Relaxed structures from a DFT study of the reaction SiH2Cl2(g) → SiH2Cl* + Cl* (dissociative adsorption) at the two atoms of one dimer (bare Si and bare Si) on otherwise H-covered Si0.75Ge0.25(001)-2×1, strained to the lattice of Si (−1.0%)

They can include metastable forms and reference structures, such as a clean host or a free molecule. Learned potentials proposed many of the starting structures, and made any amorphous part.

A slab (Cl2Ge27H48Si86), relaxed in r2SCAN+rVV10 with the first 64 atoms held:
163
Lattice="15.3748 0 0 0 15.3748 0 0 0 27.5" pbc="T T F"
H 1.922 0.796 6.033
H 5.766 0.796 6.033
H 9.609 0.796 6.033
H 13.453 0.758 6
H 1.922 3.047 6.033
H 5.766 3.047 6.033
H 9.609 3.047 6.033
H 13.453 3.085 6
H 1.922 4.64 6.033
H 5.766 4.64 6.033
H 9.609 4.602 6
H 13.453 4.602 6
H 1.922 6.891 6.033
H 5.766 6.891 6.033
H 9.609 6.929 6
H 13.453 6.929 6
H 1.922 8.446 6
H 5.766 8.483 6.033
H 9.609 8.483 6.033
H 13.453 8.483 6.033
H 5.766 10.735 6.033
H 9.609 10.735 6.033
H 13.453 10.735 6.033
H 1.922 10.773 6
H 1.922 12.327 6.033
H 5.766 12.327 6.033
H 9.609 12.327 6.033
H 13.453 12.327 6.033
H 1.922 14.579 6.033
H 5.766 14.579 6.033
H 9.609 14.579 6.033
H 13.453 14.579 6.033
Si 1.922 1.922 7.009
Si 5.766 1.922 7.009
Si 9.609 1.922 7.009
Ge 13.453 1.922 7.009
Si 1.922 5.766 7.009
Si 5.766 5.766 7.009
Ge 9.609 5.766 7.009
Ge 13.453 5.766 7.009
Ge 1.922 9.609 7.009
Si 5.766 9.609 7.009
Si 9.609 9.609 7.009
Si 13.453 9.609 7.009
Si 1.922 13.453 7.009
Si 5.766 13.453 7.009
Si 9.609 13.453 7.009
Si 13.453 13.453 7.009
Si 0 1.922 8.391
Ge 3.844 1.922 8.391
Si 7.687 1.922 8.391
Si 11.531 1.922 8.391
Ge 0 5.766 8.391
Si 3.844 5.766 8.391
Si 7.687 5.766 8.391
Si 11.531 5.766 8.391
Si 0 9.609 8.391
Si 3.844 9.609 8.391
Si 7.687 9.609 8.391
Si 11.531 9.609 8.391
Ge 0 13.453 8.391
Ge 3.844 13.453 8.391
Si 7.687 13.453 8.391
Si 11.531 13.453 8.391
Si 7.628 3.845 9.737
Si 11.574 3.843 9.737
Si 7.675 11.531 9.738
Si 11.546 11.532 9.738
Si 7.66 0 9.76
Ge 11.565 -0.001 9.791
Si 15.351 0.025 9.775
Si 15.341 3.819 9.777
Si 3.856 3.869 9.771
Si 0.006 7.713 9.764
Si 3.865 7.689 9.755
Ge 7.659 7.686 9.797
Ge 11.55 7.688 9.782
Si 3.854 11.507 9.764
Si 15.367 11.504 9.766
Ge 3.877 15.371 9.844
Si 9.608 11.539 11.033
Si 1.886 0.007 11.106
Si 1.912 3.844 11.062
Ge 9.597 3.844 11.052
Si 1.934 7.691 11.065
Si 9.613 7.694 11.133
Si 1.925 11.52 11.067
Si 9.581 15.373 11.081
Si 13.489 0.008 11.233
Si 5.754 3.846 11.184
Si 13.441 3.813 11.198
Si 5.73 7.689 11.213
Ge 13.5 7.711 11.249
Ge 13.451 11.528 11.219
Ge 5.773 11.551 11.216
Si 5.813 15.352 11.25
Si 1.911 1.938 12.4
Si 9.613 1.905 12.406
Si 1.904 5.763 12.386
Si 9.652 5.77 12.434
Si 1.923 9.606 12.401
Si 9.658 9.644 12.397
Si 1.923 13.443 12.393
Si 9.601 13.444 12.372
Ge 5.741 1.934 12.645
Si 13.426 1.919 12.617
Ge 5.721 5.764 12.644
Si 13.498 13.477 12.623
Ge 13.443 5.723 12.673
Ge 5.763 9.581 12.688
Si 13.445 9.624 12.694
Si 5.789 13.466 12.675
Ge 0.071 1.938 13.924
Si 11.428 1.923 13.882
Si 3.694 1.952 13.906
Si 0.122 5.76 13.908
Si 3.679 5.763 13.916
Si 11.429 9.549 13.935
Si 0.105 9.614 13.893
Si 3.701 9.579 13.936
Si 7.843 9.658 13.917
Si 0.116 13.44 13.894
Si 7.825 13.432 13.902
Si 3.742 13.457 13.876
Ge 11.457 13.453 13.884
Ge 7.806 1.899 13.958
Ge 7.793 5.755 13.977
Si 11.414 5.826 13.961
Si 8.818 7.73 14.78
Si 10.838 0.018 15.133
Si 3.113 3.853 15.149
Si 10.934 3.85 15.135
Si 0.673 7.692 15.117
Si 3.067 7.671 15.142
Si 0.68 11.527 15.13
Si 8.472 11.548 15.147
Si 10.871 11.498 15.129
Si 0.685 15.346 15.139
Ge 3.125 0.002 15.156
Si 0.716 3.875 15.17
Ge 3.122 11.539 15.164
Si 8.439 15.318 15.16
Ge 8.506 3.82 15.266
Si 11.061 7.699 15.388
H 11.4 0.014 16.516
H 3.683 3.849 16.529
H 11.513 3.8 16.51
H 0.124 7.69 16.505
H 3.559 7.652 16.545
H 0.127 11.53 16.516
H 11.4 11.536 16.525
H 7.927 11.552 16.535
H 0.139 15.33 16.528
H 0.169 3.887 16.558
H 3.675 11.574 16.596
H 7.904 15.292 16.553
H 3.696 15.368 16.581
H 7.955 3.828 16.698
H 8.022 7.793 16.723
Cl 5.795 9.429 17.454
Cl 5.902 6.073 17.573
Si 6.958 7.795 17.783
H 7.551 7.861 19.129

A slab (Cl2Ge27H48Si86), relaxed in r2SCAN+rVV10 with the first 64 atoms held:
163
Lattice="15.3748 0 0 0 15.3748 0 0 0 27.5" pbc="T T F"
H 1.922 0.796 6.033
H 5.766 0.796 6.033
H 9.609 0.796 6.033
H 13.453 0.758 6
H 1.922 3.047 6.033
H 5.766 3.047 6.033
H 9.609 3.047 6.033
H 13.453 3.085 6
H 1.922 4.64 6.033
H 5.766 4.64 6.033
H 9.609 4.602 6
H 13.453 4.602 6
H 1.922 6.891 6.033
H 5.766 6.891 6.033
H 9.609 6.929 6
H 13.453 6.929 6
H 1.922 8.446 6
H 5.766 8.483 6.033
H 9.609 8.483 6.033
H 13.453 8.483 6.033
H 5.766 10.735 6.033
H 9.609 10.735 6.033
H 13.453 10.735 6.033
H 1.922 10.773 6
H 1.922 12.327 6.033
H 5.766 12.327 6.033
H 9.609 12.327 6.033
H 13.453 12.327 6.033
H 1.922 14.579 6.033
H 5.766 14.579 6.033
H 9.609 14.579 6.033
H 13.453 14.579 6.033
Si 1.922 1.922 7.009
Si 5.766 1.922 7.009
Si 9.609 1.922 7.009
Ge 13.453 1.922 7.009
Si 1.922 5.766 7.009
Si 5.766 5.766 7.009
Ge 9.609 5.766 7.009
Ge 13.453 5.766 7.009
Ge 1.922 9.609 7.009
Si 5.766 9.609 7.009
Si 9.609 9.609 7.009
Si 13.453 9.609 7.009
Si 1.922 13.453 7.009
Si 5.766 13.453 7.009
Si 9.609 13.453 7.009
Si 13.453 13.453 7.009
Si 0 1.922 8.391
Ge 3.844 1.922 8.391
Si 7.687 1.922 8.391
Si 11.531 1.922 8.391
Ge 0 5.766 8.391
Si 3.844 5.766 8.391
Si 7.687 5.766 8.391
Si 11.531 5.766 8.391
Si 0 9.609 8.391
Si 3.844 9.609 8.391
Si 7.687 9.609 8.391
Si 11.531 9.609 8.391
Ge 0 13.453 8.391
Ge 3.844 13.453 8.391
Si 7.687 13.453 8.391
Si 11.531 13.453 8.391
Si 7.63 3.843 9.732
Si 11.577 3.843 9.738
Si 7.678 11.533 9.733
Si 11.55 11.532 9.738
Si 7.661 0 9.761
Ge 11.565 -0.001 9.794
Si 15.349 0.025 9.777
Si 15.34 3.819 9.778
Si 3.854 3.867 9.768
Si 0.002 7.713 9.766
Si 3.864 7.689 9.753
Ge 7.664 7.686 9.798
Ge 11.55 7.688 9.786
Si 3.851 11.508 9.762
Si 15.365 11.504 9.768
Ge 3.876 15.371 9.845
Ge 9.597 3.843 11.047
Si 9.61 11.543 11.027
Si 1.884 0.006 11.108
Si 9.58 -0.001 11.086
Si 1.911 3.843 11.062
Si 1.932 7.691 11.064
Si 9.615 7.696 11.142
Si 1.923 11.521 11.067
Si 13.488 0.007 11.239
Si 5.754 3.838 11.172
Si 13.443 3.816 11.206
Si 5.732 7.688 11.206
Ge 13.453 11.525 11.229
Ge 5.773 11.56 11.203
Si 5.813 15.353 11.249
Ge 13.498 7.713 11.258
Si 1.909 1.938 12.402
Si 9.61 1.909 12.407
Si 1.902 5.764 12.384
Si 9.643 5.763 12.436
Si 1.919 9.606 12.399
Si 9.654 9.654 12.396
Si 1.922 13.443 12.396
Si 9.599 13.442 12.373
Ge 5.741 1.934 12.643
Si 13.424 1.92 12.624
Ge 5.722 5.753 12.622
Si 13.497 13.475 12.632
Ge 13.447 5.727 12.69
Ge 5.763 9.592 12.663
Si 13.451 9.622 12.712
Si 5.789 13.468 12.672
Ge 0.071 1.938 13.93
Si 11.423 1.923 13.886
Si 3.695 1.951 13.904
Si 0.134 5.765 13.924
Si 3.689 5.755 13.897
Si 0.117 9.612 13.914
Si 3.711 9.588 13.912
Si 11.421 9.57 13.943
Si 7.827 9.676 13.905
Si 0.119 13.437 13.901
Si 7.822 13.431 13.902
Si 3.744 13.457 13.876
Ge 11.452 13.452 13.891
Ge 7.803 1.898 13.96
Ge 7.774 5.732 13.97
Si 11.403 5.807 13.966
Si 8.767 7.726 14.714
Si 10.832 0.018 15.136
Si 3.123 3.854 15.146
Si 0.741 7.692 15.124
Si 3.136 7.673 15.125
Si 0.693 11.528 15.144
Si 0.689 15.345 15.144
Ge 3.129 0.001 15.156
Si 10.923 3.841 15.154
Si 0.726 3.873 15.176
Ge 3.136 11.535 15.162
Si 8.455 11.549 15.158
Si 10.856 11.506 15.151
Si 8.434 15.316 15.16
Ge 8.493 3.815 15.28
Si 10.967 7.7 15.321
H 11.394 0.016 16.519
H 11.509 3.787 16.526
H 3.702 3.859 16.522
H 0.252 7.69 16.533
H 3.682 7.661 16.515
H 0.144 11.533 16.531
H 7.884 11.537 16.535
H 11.388 11.546 16.545
H 0.145 15.331 16.533
H 0.182 3.888 16.567
H 3.708 11.55 16.586
H 7.897 15.291 16.552
H 3.702 15.369 16.58
H 7.923 3.844 16.704
H 13.412 6.322 16.654
Si 13.386 6.831 18.038
Cl 13.313 8.875 18.031
H 14.576 6.425 18.806
Cl 11.735 6.078 18.974

A slab (Cl2Ge27H48Si86), relaxed in r2SCAN+rVV10 with the first 64 atoms held:
163
Lattice="15.3748 0 0 0 15.3748 0 0 0 27.5" pbc="T T F"
H 1.922 0.796 6.033
H 5.766 0.796 6.033
H 9.609 0.796 6.033
H 13.453 0.758 6
H 1.922 3.047 6.033
H 5.766 3.047 6.033
H 9.609 3.047 6.033
H 13.453 3.085 6
H 1.922 4.64 6.033
H 5.766 4.64 6.033
H 9.609 4.602 6
H 13.453 4.602 6
H 1.922 6.891 6.033
H 5.766 6.891 6.033
H 9.609 6.929 6
H 13.453 6.929 6
H 1.922 8.446 6
H 5.766 8.483 6.033
H 9.609 8.483 6.033
H 13.453 8.483 6.033
H 5.766 10.735 6.033
H 9.609 10.735 6.033
H 13.453 10.735 6.033
H 1.922 10.773 6
H 1.922 12.327 6.033
H 5.766 12.327 6.033
H 9.609 12.327 6.033
H 13.453 12.327 6.033
H 1.922 14.579 6.033
H 5.766 14.579 6.033
H 9.609 14.579 6.033
H 13.453 14.579 6.033
Si 1.922 1.922 7.009
Si 5.766 1.922 7.009
Si 9.609 1.922 7.009
Ge 13.453 1.922 7.009
Si 1.922 5.766 7.009
Si 5.766 5.766 7.009
Ge 9.609 5.766 7.009
Ge 13.453 5.766 7.009
Ge 1.922 9.609 7.009
Si 5.766 9.609 7.009
Si 9.609 9.609 7.009
Si 13.453 9.609 7.009
Si 1.922 13.453 7.009
Si 5.766 13.453 7.009
Si 9.609 13.453 7.009
Si 13.453 13.453 7.009
Si 0 1.922 8.391
Ge 3.844 1.922 8.391
Si 7.687 1.922 8.391
Si 11.531 1.922 8.391
Ge 0 5.766 8.391
Si 3.844 5.766 8.391
Si 7.687 5.766 8.391
Si 11.531 5.766 8.391
Si 0 9.609 8.391
Si 3.844 9.609 8.391
Si 7.687 9.609 8.391
Si 11.531 9.609 8.391
Ge 0 13.453 8.391
Ge 3.844 13.453 8.391
Si 7.687 13.453 8.391
Si 11.531 13.453 8.391
Si 7.631 3.845 9.737
Si 11.577 3.843 9.738
Si 7.679 11.531 9.737
Si 11.549 11.532 9.739
Si 7.66 0 9.76
Ge 11.564 -0.001 9.793
Si 15.349 0.025 9.777
Si 15.34 3.819 9.778
Si 3.855 3.868 9.77
Si 0.003 7.713 9.765
Si 3.863 7.69 9.752
Ge 7.66 7.686 9.794
Ge 11.553 7.689 9.781
Si 3.852 11.508 9.763
Si 15.365 11.503 9.768
Ge 3.875 15.371 9.844
Si 9.611 11.538 11.035
Si 1.884 0.006 11.107
Si 9.579 -0.001 11.085
Si 1.912 3.845 11.063
Ge 9.601 3.842 11.053
Si 1.932 7.691 11.063
Si 9.615 7.694 11.127
Si 1.924 11.521 11.067
Si 13.487 0.008 11.239
Si 5.754 3.843 11.177
Si 13.442 3.816 11.205
Si 5.729 7.688 11.204
Ge 13.451 11.523 11.227
Ge 5.773 11.555 11.209
Si 5.812 15.354 11.248
Ge 13.499 7.712 11.254
Si 1.909 1.938 12.4
Si 9.61 1.906 12.411
Si 1.902 5.766 12.386
Si 9.656 5.771 12.428
Si 1.92 9.604 12.398
Si 9.662 9.641 12.395
Si 1.922 13.443 12.395
Si 9.598 13.443 12.373
Ge 5.741 1.934 12.642
Si 13.423 1.92 12.623
Ge 5.72 5.762 12.629
Si 13.496 13.475 12.629
Ge 13.444 5.728 12.685
Ge 5.762 9.584 12.671
Si 13.444 9.62 12.708
Si 5.787 13.468 12.671
Ge 0.071 1.938 13.927
Si 11.423 1.925 13.89
Si 3.694 1.951 13.904
Si 0.129 5.766 13.919
Si 3.684 5.762 13.906
Ge 7.793 5.756 13.948
Si 11.42 9.54 13.947
Si 0.113 9.609 13.904
Si 3.706 9.581 13.92
Si 7.84 9.656 13.897
Si 0.117 13.438 13.899
Si 7.819 13.433 13.902
Si 3.743 13.457 13.876
Ge 11.452 13.452 13.888
Ge 7.8 1.903 13.962
Si 11.407 5.83 13.967
Si 8.763 7.73 14.813
Si 10.832 0.017 15.137
Si 3.12 3.854 15.145
Si 10.919 3.855 15.141
Si 0.704 7.692 15.135
Si 3.107 7.673 15.142
Si 0.69 11.526 15.134
Si 8.452 11.541 15.142
Si 10.856 11.496 15.131
Si 0.687 15.346 15.141
Ge 3.127 0.002 15.155
Si 0.722 3.875 15.172
Ge 3.133 11.534 15.161
Si 8.433 15.318 15.162
Ge 8.488 3.834 15.265
Si 11.03 7.694 15.403
H 11.391 0.011 16.521
H 11.496 3.808 16.517
H 3.697 3.856 16.522
H 0.154 7.691 16.523
H 3.662 7.662 16.528
H 0.139 11.529 16.522
H 7.883 11.528 16.524
H 11.383 11.542 16.529
H 0.143 15.331 16.531
H 0.179 3.885 16.562
H 3.7 11.551 16.588
H 7.897 15.29 16.555
H 3.699 15.37 16.58
H 7.92 3.867 16.691
Cl 7.519 7.79 17.258
H 9.68 9.687 17.57
Si 9.105 8.592 18.361
H 10.015 7.493 18.704
Cl 8.276 9.35 20.064
